Relaxed structures from a DFT study of interstitial H near the interface of SiO2 on Si(001) (model 2)

They can include metastable forms and reference structures, such as a clean host or a free molecule. Learned potentials proposed many of the starting structures, and made any amorphous part.

A periodic cell (H7O84Si167, charge +1), relaxed in r2SCAN:
258
Lattice="12.1738 0 0 0 12.1738 0 0.0833 -0.0539 29.9199" pbc="T T T"
H 12.116 8.173 0.057
Si 9.077 6.949 0.22
Si 7.034 10.748 0.568
Si 4.107 5.247 0.672
O 7.858 7.931 0.669
Si 0.909 0.397 0.816
O 8.609 5.557 0.895
O 3.84 6.797 1.049
H 3.515 1.234 1.083
Si 10.072 3.01 1.1
Si 11.169 7.749 1.109
O 2.031 11.418 1.12
Si 4.899 1.763 1.21
Si 0.03 4.102 1.221
Si 10.906 11.644 1.309
O 2.977 9.101 1.87
Si 7.316 8.83 1.956
Si 6.134 0.064 2.22
Si 8.732 4.591 2.223
Si 1.133 2.332 2.29
Si 4.735 3.757 2.37
Si 3.531 7.653 2.409
Si 2.505 10.566 2.442
Si 9.911 1.164 2.502
Si 12.063 6.064 2.474
Si 10.988 9.642 2.487
Si 6.738 4.273 3.531
Si 5.577 7.997 3.506
Si 7.919 0.664 3.646
Si 9.024 9.182 3.636
Si 4.34 11.495 3.614
Si 2.955 3.002 3.68
Si 1.8 6.679 3.713
Si 10.267 5.46 3.817
Si 0.639 10.225 3.833
Si 11.652 1.816 3.881
Si 6.125 6.124 4.897
Si 3.673 1.163 4.979
Si 7.303 2.483 4.997
Si 4.933 9.714 5.016
Si 8.486 10.994 5.025
Si 2.389 4.836 5.054
Si 9.635 7.344 5.054
Si 0.047 12.107 5.135
Si 10.969 3.659 5.16
Si 1.22 8.431 5.175
Si 4.288 5.476 6.312
Si 1.892 0.562 6.425
Si 5.482 1.83 6.355
Si 9.11 3.033 6.43
Si 7.85 6.699 6.409
Si 11.498 7.887 6.438
Si 3.101 9.093 6.409
Si 6.697 10.358 6.409
Si 10.332 11.54 6.408
Si 0.614 4.272 6.489
Si 6.092 0.011 7.744
Si 4.878 3.658 7.723
Si 3.677 7.269 7.75
Si 9.735 1.193 7.767
Si 1.246 2.399 7.776
Si 8.496 4.871 7.771
Si 12.14 6.089 7.823
Si 7.275 8.529 7.772
Si 10.933 9.728 7.786
Si 2.481 10.919 7.781
Si 7.918 0.582 9.117
Si 11.581 1.777 9.124
Si 3.063 3.037 9.122
Si 6.685 4.247 9.132
Si 1.831 6.713 9.127
Si 5.462 7.915 9.137
Si 9.104 9.118 9.129
Si 0.618 10.331 9.119
Si 4.29 11.571 9.128
Si 10.316 5.46 9.159
Si 3.665 1.203 10.499
Si 7.286 2.388 10.473
Si 10.941 3.598 10.47
Si 2.439 4.873 10.464
Si 6.096 6.097 10.482
Si 9.723 7.315 10.496
Si 1.223 8.534 10.512
Si 4.868 9.755 10.497
Si 8.524 10.944 10.496
Si 12.192 12.132 10.516
Si 9.115 2.959 11.821
Si 0.598 4.248 11.795
Si 4.271 5.481 11.823
Si 6.694 10.365 11.849
Si 1.857 0.564 11.88
Si 5.482 1.79 11.874
Si 7.908 6.728 11.859
Si 11.542 7.937 11.859
Si 3.041 9.185 11.872
Si 10.36 11.501 11.876
Si 1.247 2.439 13.144
Si 8.498 4.823 13.1
Si 12.12 6.069 13.136
Si 3.684 7.334 13.148
Si 9.709 1.133 13.217
Si 4.901 3.656 13.183
Si 7.349 8.598 13.227
Si 10.977 9.719 13.329
Si 6.032 12.124 13.27
Si 2.428 10.943 13.355
Si 1.798 6.736 14.386
Si 11.597 1.792 14.456
Si 3.079 3.037 14.505
Si 6.738 4.264 14.537
Si 10.268 5.426 14.472
Si 5.515 7.955 14.518
Si 7.868 0.516 14.605
Si 9.134 9.161 14.712
Si 0.596 10.343 14.772
Si 4.265 11.499 14.755
Si 2.54 4.979 15.698
Si 10.971 3.599 15.781
Si 6.35 6.199 15.825
Si 7.396 2.441 15.863
Si 9.399 7.109 15.881
Si 12.149 0.141 16.022
Si 3.666 1.281 15.964
Si 1.154 8.346 15.981
Si 4.855 9.567 16.12
Si 8.487 10.982 16.163
O 7.864 6.652 16.448
Si 0.607 4.482 16.956
Si 4.218 6.029 17.039
Si 11.483 7.284 17.141
Si 5.559 1.986 17.206
Si 9.353 2.602 17.188
Si 10.101 0.274 17.255
Si 1.795 0.906 17.346
Si 3.207 8.22 17.294
Si 6.744 9.955 17.548
O 12.122 5.85 17.614
O 5.306 3.327 18.094
H 2.158 11.953 18.244
O 6.01 0.846 18.268
Si 1.455 2.992 18.509
O 11.332 8.079 18.548
O 9.146 3.374 18.652
Si 4.257 4.397 18.71
O 3 8.532 18.904
Si 6.012 11.601 19.024
O 2.878 3.602 19.053
O 9.881 10.16 19.194
O 8.824 7.836 19.438
Si 7.271 8.388 19.352
Si 10.475 11.65 19.412
O 6.245 7.116 19.5
Si 10.229 8.639 19.559
O 4.519 11.357 19.628
O 0.461 2.895 19.792
O 12.043 11.651 19.887
O 4.868 4.928 20.115
Si 8.904 3.219 20.246
O 7.044 11.704 20.281
O 7.887 1.994 20.512
Si 2.934 8.324 20.506
H 7.049 9.198 20.573
O 9.637 0.069 20.677
Si 5.372 6.361 20.657
O 2.311 0.02 20.824
O 1.433 7.899 20.946
Si 8.106 0.48 21.027
O 10.305 2.9 20.988
O 8.244 4.517 20.969
O 4.066 7.267 21.009
O 10.957 8.66 20.999
Si 3.639 11.263 20.972
Si 11.891 2.741 21.204
O 3.22 9.733 21.237
Si 0.735 12.096 21.19
Si 12.185 7.887 21.712
O 0.142 1.296 21.793
O 11.697 6.352 21.798
O 6.309 6.009 21.947
O 4.539 11.725 22.23
O 0.154 3.835 22.297
Si 7.351 4.809 22.299
O 0.632 10.981 22.341
H 7.925 0.367 22.481
O 6.607 3.434 22.761
Si 12.027 5.272 22.938
O 0.113 8.593 23.189
O 8.273 5.243 23.572
Si 0.111 10.154 23.592
O 4.948 1.607 23.734
O 1.167 5.806 23.694
Si 4.577 0.046 23.753
O 10.848 5.273 24.032
O 10.779 10.694 23.953
Si 6.107 2.659 24.088
O 3.138 11.933 24.44
Si 9.439 4.803 24.61
O 5.704 11.456 24.623
O 8.18 10.604 24.747
O 7.312 1.848 24.838
O 9.533 3.183 24.756
O 6.271 8.907 24.936
O 1.032 10.403 24.901
O 3.288 5.303 24.967
O 5.702 6.341 25.014
Si 9.659 11.141 24.977
O 5.488 3.747 25.097
Si 1.699 5.44 25.155
O 9.634 0.537 25.27
Si 6.669 10.415 25.334
Si 8.797 1.945 25.469
Si 4.768 5.115 25.509
Si 2.437 10.956 25.508
O 1.063 4.005 25.593
Si 6.093 7.629 25.896
O 3.41 9.722 25.893
O 9.223 5.493 26.065
O 1.313 6.654 26.171
O 10.05 10.029 26.32
H 9.247 9.515 26.521
O 2.957 2.426 26.606
O 0.499 1.577 26.746
O 7.492 7.375 26.684
Si 1.431 2.932 26.755
O 2.154 11.711 26.908
O 4.919 7.904 26.974
O 6.715 10.541 26.967
O 8.748 2.224 27.05
O 4.685 5.145 27.125
H 3.687 2.727 27.16
Si 8.305 6.084 27.26
Si 3.791 9.004 27.306
O 12.056 8.517 27.49
Si 0.89 0.249 27.606
Si 1.15 7.423 27.582
O 11.901 11.267 27.577
O 7.275 4.918 27.713
Si 11.174 9.852 27.663
O 2.461 8.319 27.921
O 5.499 2.937 28.072
O 1.137 3.692 28.134
O 5.564 0.31 28.243
Si 5.768 4.54 28.153
O 4.467 10.068 28.331
Si 5.881 10.885 28.371
O 9.281 0.133 28.505
O 9.177 6.634 28.514
Si 8.885 1.711 28.565
O 0.956 6.28 28.716
O 10.045 9.794 28.814
Si 5.887 1.689 29.049
O 1.162 0.676 29.134
O 7.479 1.821 29.344
Si 1.323 4.778 29.299
O 9.91 2.63 29.402
O 5.497 5.144 29.614
Si 9.389 11.118 29.65
O 2.897 4.704 29.733

A periodic cell (H7O84Si167, charge +1), relaxed in r2SCAN:
258
Lattice="12.1738 0 0 0 12.1738 0 0.0833 -0.0539 29.9199" pbc="T T T"
H 12.099 8.154 0.027
Si 9.062 6.966 0.261
Si 7.015 10.75 0.55
O 7.858 8.013 0.584
Si 4.119 5.252 0.678
Si 0.914 0.414 0.803
O 3.881 6.805 1.043
H 3.493 1.217 1.146
Si 10.005 3.194 1.074
O 8.499 5.675 1.056
Si 11.165 7.774 1.099
O 2.023 11.428 1.126
Si 0.033 4.131 1.217
Si 10.873 11.674 1.194
Si 4.877 1.744 1.255
Si 7.31 8.847 1.927
O 2.978 9.107 1.86
Si 6.136 0.051 2.222
Si 9.864 1.222 2.346
Si 1.114 2.345 2.281
Si 8.716 4.677 2.349
Si 4.731 3.762 2.379
Si 3.541 7.664 2.401
Si 10.976 9.698 2.439
Si 2.498 10.569 2.437
Si 12.056 6.093 2.474
Si 5.583 8.006 3.496
Si 7.93 0.696 3.604
Si 6.715 4.281 3.581
Si 9.026 9.204 3.604
Si 4.331 11.498 3.61
Si 2.933 3.018 3.676
Si 1.8 6.697 3.701
Si 11.582 1.841 3.809
Si 0.62 10.243 3.809
Si 10.293 5.514 3.872
Si 6.11 6.147 4.912
Si 3.662 1.174 4.966
Si 7.296 2.477 5.002
Si 2.38 4.855 5.05
Si 4.932 9.722 5.009
Si 8.486 11.019 4.991
Si 9.637 7.398 5.067
Si 12.184 12.138 5.085
Si 10.958 3.665 5.154
Si 1.209 8.453 5.158
Si 4.275 5.493 6.316
Si 1.861 0.583 6.39
Si 5.469 1.833 6.351
Si 9.101 3.046 6.428
Si 7.848 6.723 6.407
Si 11.501 7.915 6.444
Si 3.091 9.108 6.395
Si 6.7 10.38 6.388
Si 10.323 11.555 6.389
Si 0.606 4.277 6.481
Si 6.084 0.019 7.736
Si 4.873 3.669 7.715
Si 3.663 7.288 7.745
Si 9.729 1.203 7.758
Si 1.241 2.409 7.766
Si 8.491 4.888 7.764
Si 12.131 6.099 7.813
Si 7.27 8.553 7.763
Si 10.931 9.754 7.783
Si 2.463 10.94 7.755
Si 7.911 0.593 9.108
Si 11.576 1.786 9.115
Si 3.059 3.045 9.113
Si 6.679 4.259 9.123
Si 1.821 6.723 9.12
Si 5.455 7.932 9.126
Si 9.101 9.134 9.122
Si 0.615 10.349 9.113
Si 4.274 11.582 9.11
Si 10.311 5.472 9.153
Si 3.661 1.212 10.49
Si 7.282 2.398 10.464
Si 10.937 3.608 10.461
Si 2.434 4.882 10.454
Si 6.091 6.111 10.47
Si 9.718 7.328 10.487
Si 1.215 8.546 10.502
Si 4.856 9.768 10.486
Si 8.518 10.956 10.49
Si 12.19 12.146 10.511
Si 9.112 2.966 11.812
Si 0.595 4.256 11.786
Si 4.268 5.489 11.812
Si 7.903 6.737 11.848
Si 6.685 10.376 11.838
Si 1.855 0.573 11.875
Si 5.479 1.797 11.865
Si 11.538 7.946 11.851
Si 3.035 9.192 11.864
Si 10.358 11.51 11.868
Si 1.245 2.447 13.138
Si 8.495 4.83 13.089
Si 12.118 6.077 13.127
Si 3.682 7.34 13.138
Si 9.707 1.14 13.209
Si 4.898 3.664 13.172
Si 7.343 8.607 13.216
Si 10.975 9.727 13.321
Si 2.425 10.949 13.349
Si 6.027 12.132 13.263
Si 11.596 1.796 14.448
Si 1.798 6.739 14.378
Si 3.078 3.042 14.497
Si 6.737 4.268 14.525
Si 10.268 5.43 14.462
Si 5.511 7.961 14.509
Si 7.867 0.517 14.596
Si 9.131 9.166 14.7
Si 0.595 10.348 14.766
Si 4.262 11.503 14.752
Si 2.539 4.982 15.692
Si 7.396 2.442 15.849
Si 10.97 3.602 15.772
Si 6.351 6.203 15.811
Si 9.399 7.115 15.869
Si 12.146 0.145 16.017
Si 3.66 1.287 15.96
Si 1.157 8.349 15.971
Si 4.853 9.567 16.118
Si 8.484 10.982 16.155
O 7.864 6.656 16.434
Si 0.605 4.484 16.953
Si 4.224 6.028 17.029
Si 11.486 7.289 17.125
Si 10.096 0.273 17.248
Si 5.562 1.981 17.195
Si 9.351 2.603 17.176
Si 1.789 0.911 17.345
Si 3.208 8.214 17.293
Si 6.748 9.944 17.542
O 12.118 5.854 17.602
O 5.32 3.325 18.082
O 6.013 0.836 18.249
H 2.159 11.953 18.233
Si 1.456 2.999 18.513
O 11.342 8.093 18.526
O 9.147 3.381 18.637
Si 4.27 4.393 18.695
O 2.999 8.502 18.905
O 2.891 3.6 19.032
Si 6.019 11.593 19.013
O 9.889 10.157 19.194
O 8.838 7.828 19.418
Si 7.285 8.378 19.35
Si 10.478 11.65 19.406
O 6.265 7.103 19.518
Si 10.241 8.634 19.549
O 4.527 11.348 19.615
O 0.489 2.934 19.817
O 12.051 11.668 19.86
O 4.877 4.916 20.104
Si 8.912 3.202 20.23
O 7.051 11.695 20.267
O 7.888 1.982 20.48
Si 2.942 8.306 20.511
H 7.073 9.196 20.568
O 9.641 0.068 20.668
Si 5.383 6.341 20.662
O 2.327 0.01 20.801
Si 8.109 0.474 21.017
O 10.313 2.865 20.959
O 8.266 4.494 20.979
O 4.077 7.247 21.015
O 1.445 7.89 20.965
O 10.966 8.633 20.987
Si 3.651 11.249 20.962
Si 11.895 2.731 21.211
O 3.24 9.717 21.224
Si 0.75 12.085 21.17
Si 12.194 7.89 21.73
O 0.166 1.287 21.782
O 11.728 6.347 21.83
O 6.312 5.957 21.953
O 4.552 11.699 22.222
O 0.103 3.815 22.336
Si 7.358 4.762 22.301
O 0.653 10.948 22.293
H 7.92 0.377 22.469
O 6.634 3.367 22.753
Si 12.04 5.266 22.968
O 0.093 8.609 23.196
O 8.269 5.189 23.595
Si 12.221 10.19 23.56
O 1.209 5.739 23.721
O 5.039 1.487 23.795
O 10.724 10.772 23.814
Si 4.612 12.108 23.771
Si 6.163 2.583 24.087
O 10.854 5.318 24.07
O 3.149 11.901 24.436
O 9.621 3.114 24.636
Si 9.467 4.731 24.582
O 5.673 11.226 24.608
O 8.209 10.704 24.758
O 7.383 1.821 24.861
O 5.574 6.348 24.878
O 0.961 10.469 24.875
O 5.535 3.698 25.074
O 3.248 5.133 25.14
O 6.553 8.759 25.051
Si 9.739 11.081 25.051
Si 1.66 5.375 25.212
O 9.713 0.517 25.385
Si 8.893 1.913 25.432
Si 6.769 10.334 25.366
Si 4.794 5.058 25.462
Si 2.38 10.957 25.488
O 0.934 3.974 25.632
Si 6.052 7.503 25.904
O 3.311 9.691 25.878
O 9.194 5.28 26.114
O 1.298 6.62 26.184
O 10.269 10.106 26.23
O 2.882 2.431 26.512
O 0.416 1.544 26.813
Si 1.355 2.89 26.767
O 7.244 6.905 26.854
O 4.861 7.9 26.907
O 2.118 11.719 26.89
O 8.848 2.388 26.989
O 6.689 10.505 26.99
O 4.987 5.2 27.075
H 3.582 2.55 27.163
Si 8.345 5.871 27.336
Si 3.742 8.993 27.279
O 12.052 8.496 27.484
Si 1.12 7.42 27.582
Si 11.119 9.83 27.571
Si 0.874 0.216 27.659
H 9.81 0.237 27.819
O 11.916 11.237 27.815
O 2.451 8.28 27.937
O 7.49 4.431 27.972
O 5.259 2.881 28.085
O 1.162 3.658 28.163
Si 5.746 4.415 28.211
O 5.545 0.278 28.261
O 4.432 10.047 28.308
O 9.065 0.004 28.384
Si 8.417 2.93 28.409
Si 5.859 10.842 28.365
O 9.163 6.458 28.578
O 0.939 6.261 28.713
O 10.024 9.7 28.78
O 1.254 0.729 29.146
Si 5.772 1.653 29.065
O 7.351 2.072 29.222
Si 1.338 4.779 29.295
O 9.625 3.298 29.368
Si 9.354 11.036 29.542
O 5.539 5.115 29.622
O 2.931 4.727 29.701

A periodic cell (H7O84Si167, charge -1), relaxed in r2SCAN:
258
Lattice="12.1738 0 0 0 12.1738 0 0.0833 -0.0539 29.9199" pbc="T T T"
H 12.12 8.153 0.061
Si 9.057 6.945 0.213
Si 7.04 10.77 0.546
O 7.856 7.976 0.613
Si 4.11 5.24 0.687
Si 0.921 0.401 0.83
Si 9.943 2.95 0.954
O 8.542 5.629 0.998
O 3.89 6.802 1.06
Si 11.155 7.738 1.094
H 3.489 1.232 1.196
Si 4.876 1.764 1.239
Si 12.114 4.053 1.151
O 2.032 11.413 1.157
Si 10.901 11.631 1.276
Si 7.316 8.85 1.916
O 2.973 9.086 1.897
Si 6.129 0.059 2.216
Si 8.709 4.546 2.212
Si 1.092 2.341 2.283
Si 4.719 3.755 2.397
Si 12.03 6.017 2.432
Si 3.537 7.637 2.417
Si 9.889 1.156 2.457
Si 10.991 9.639 2.468
Si 2.503 10.553 2.463
Si 6.727 4.256 3.545
Si 5.588 7.991 3.502
Si 7.916 0.648 3.633
Si 9.025 9.165 3.614
Si 4.345 11.487 3.617
Si 2.92 3.002 3.675
Si 1.773 6.646 3.681
Si 10.254 5.417 3.804
Si 0.625 10.206 3.834
Si 11.611 1.804 3.857
Si 6.118 6.114 4.897
Si 3.653 1.156 4.968
Si 7.294 2.459 4.995
Si 9.628 7.319 5.028
Si 4.928 9.7 5.014
Si 8.479 10.976 5.009
Si 2.372 4.828 5.054
Si 0.028 12.101 5.116
Si 10.959 3.637 5.16
Si 1.211 8.403 5.157
Si 5.467 1.817 6.346
Si 4.276 5.469 6.307
Si 1.874 0.552 6.412
Si 9.097 3.021 6.428
Si 7.847 6.69 6.402
Si 11.487 7.867 6.422
Si 3.09 9.072 6.397
Si 6.694 10.346 6.402
Si 10.321 11.526 6.396
Si 0.6 4.259 6.489
Si 6.081 -0.001 7.735
Si 4.868 3.648 7.715
Si 3.668 7.258 7.748
Si 9.726 1.179 7.761
Si 1.237 2.386 7.771
Si 8.488 4.861 7.766
Si 12.128 6.078 7.819
Si 7.27 8.518 7.766
Si 10.927 9.713 7.771
Si 2.468 10.905 7.765
Si 7.907 0.574 9.11
Si 11.571 1.766 9.119
Si 3.055 3.026 9.116
Si 6.674 4.239 9.125
Si 1.819 6.704 9.123
Si 5.455 7.905 9.132
Si 9.099 9.11 9.122
Si 0.609 10.319 9.109
Si 4.277 11.558 9.117
Si 10.306 5.451 9.158
Si 3.657 1.191 10.492
Si 7.278 2.38 10.467
Si 10.934 3.589 10.466
Si 2.43 4.864 10.459
Si 6.088 6.089 10.479
Si 9.717 7.309 10.491
Si 1.215 8.526 10.508
Si 4.859 9.746 10.491
Si 8.516 10.936 10.49
Si 12.185 12.121 10.509
Si 9.107 2.952 11.816
Si 0.591 4.241 11.793
Si 4.261 5.475 11.819
Si 6.686 10.359 11.843
Si 1.849 0.556 11.876
Si 5.474 1.783 11.868
Si 7.902 6.723 11.853
Si 11.534 7.932 11.857
Si 3.033 9.178 11.869
Si 10.353 11.495 11.872
Si 1.24 2.432 13.144
Si 8.494 4.82 13.094
Si 12.115 6.064 13.134
Si 3.677 7.328 13.146
Si 9.704 1.127 13.213
Si 4.892 3.65 13.177
Si 7.344 8.594 13.222
Si 10.97 9.715 13.328
Si 6.026 12.119 13.265
Si 2.421 10.938 13.354
Si 1.791 6.733 14.386
Si 11.589 1.788 14.456
Si 3.073 3.031 14.506
Si 6.731 4.265 14.525
Si 10.264 5.422 14.47
Si 5.511 7.954 14.512
Si 7.862 0.51 14.6
Si 9.126 9.16 14.712
Si 0.589 10.341 14.773
Si 4.259 11.498 14.755
Si 2.532 4.975 15.697
Si 7.391 2.442 15.844
Si 10.963 3.594 15.782
Si 6.344 6.197 15.818
Si 9.394 7.107 15.878
Si 12.138 0.14 16.027
Si 3.659 1.278 15.974
Si 1.151 8.344 15.983
Si 4.857 9.566 16.116
Si 8.48 10.981 16.167
O 7.859 6.646 16.441
Si 0.601 4.475 16.959
Si 4.213 6.029 17.032
Si 11.478 7.283 17.142
Si 5.566 1.988 17.199
Si 9.337 2.602 17.185
Si 10.091 0.276 17.263
Si 3.211 8.227 17.293
Si 1.784 0.903 17.355
O 12.114 5.846 17.608
Si 6.739 9.955 17.554
O 5.316 3.33 18.088
O 6.053 0.85 18.243
H 2.151 11.943 18.24
Si 1.45 2.994 18.524
O 11.328 8.076 18.545
O 9.108 3.378 18.636
Si 4.263 4.399 18.701
O 3.025 8.558 18.896
O 2.888 3.596 19.031
Si 6.023 11.616 19.026
O 9.907 10.169 19.186
O 8.832 7.856 19.448
Si 7.275 8.389 19.36
Si 10.481 11.665 19.426
O 6.256 7.112 19.486
Si 10.244 8.65 19.574
O 4.525 11.421 19.623
O 0.482 2.932 19.821
O 12.053 11.695 19.875
O 4.86 4.94 20.102
Si 8.886 3.216 20.24
O 7.064 11.697 20.27
O 7.877 1.985 20.501
Si 2.961 8.363 20.506
H 7.035 9.198 20.577
O 9.636 0.073 20.682
Si 5.38 6.366 20.654
O 2.323 0.051 20.807
O 10.302 2.876 20.934
O 1.456 7.963 20.934
Si 8.105 0.48 21.046
O 8.241 4.516 20.959
O 4.081 7.285 20.992
O 10.981 8.676 21
Si 3.663 11.313 20.986
Si 11.878 2.754 21.22
O 3.28 9.767 21.222
Si 0.749 12.112 21.194
Si 12.221 7.93 21.733
O 0.153 1.312 21.795
O 11.769 6.383 21.783
O 6.314 6.007 21.931
O 4.561 11.784 22.231
O 0.082 3.857 22.317
Si 7.369 4.82 22.312
O 0.67 10.971 22.306
H 7.911 0.369 22.492
O 6.65 3.445 22.792
Si 12.037 5.314 22.955
O 0.149 8.631 23.198
O 8.303 5.318 23.538
Si 0.074 10.21 23.588
O 1.212 5.773 23.692
Si 4.647 0.03 23.79
O 5.076 1.578 23.793
O 10.734 10.737 23.805
O 10.858 5.418 24.037
Si 6.206 2.664 24.152
O 3.189 11.942 24.447
O 9.616 3.222 24.539
Si 9.466 4.833 24.575
O 5.742 11.363 24.603
O 8.239 10.687 24.835
O 7.441 1.938 24.902
O 1.009 10.511 24.88
O 3.271 5.238 25.028
O 5.646 6.354 24.983
O 6.4 8.874 24.994
Si 9.766 11.144 25.048
O 5.523 3.755 25.113
O 9.746 0.586 25.173
Si 1.682 5.394 25.18
Si 8.991 2.011 25.441
Si 6.758 10.402 25.391
Si 4.773 5.103 25.531
Si 2.43 10.996 25.513
O 1.003 3.963 25.577
Si 6.089 7.598 25.916
O 3.347 9.718 25.895
O 9.193 5.436 26.054
O 1.273 6.606 26.178
O 10.355 10.223 26.24
O 2.966 2.487 26.466
Si 1.425 2.897 26.735
O 0.503 1.544 26.813
O 7.399 7.219 26.78
O 4.875 7.905 26.937
O 2.196 11.766 26.91
O 9.252 2.466 26.959
O 6.625 10.548 27.012
H 3.655 2.522 27.139
O 4.746 5.153 27.146
Si 8.294 5.972 27.289
Si 3.744 8.986 27.297
H 7.572 1.066 27.375
O 12.023 8.487 27.487
Si 1.092 7.413 27.575
Si 11.154 9.875 27.588
Si 0.931 0.229 27.69
O 7.313 4.768 27.773
O 2.431 8.272 27.91
O 12.072 11.178 27.879
O 5.435 2.884 28.101
O 1.236 3.686 28.115
Si 5.778 4.47 28.174
Si 8.666 1.643 28.299
O 5.395 0.27 28.384
O 4.406 10.017 28.364
Si 5.803 10.868 28.402
O 9.383 0.147 28.498
O 9.176 6.524 28.54
O 0.922 6.259 28.718
O 10.036 9.773 28.779
Si 5.891 1.658 29.088
O 1.283 0.751 29.187
O 9.734 2.577 29.325
Si 1.311 4.767 29.29
O 7.449 1.84 29.484
O 5.492 5.095 29.631
Si 9.417 11.114 29.564
O 2.862 4.725 29.809
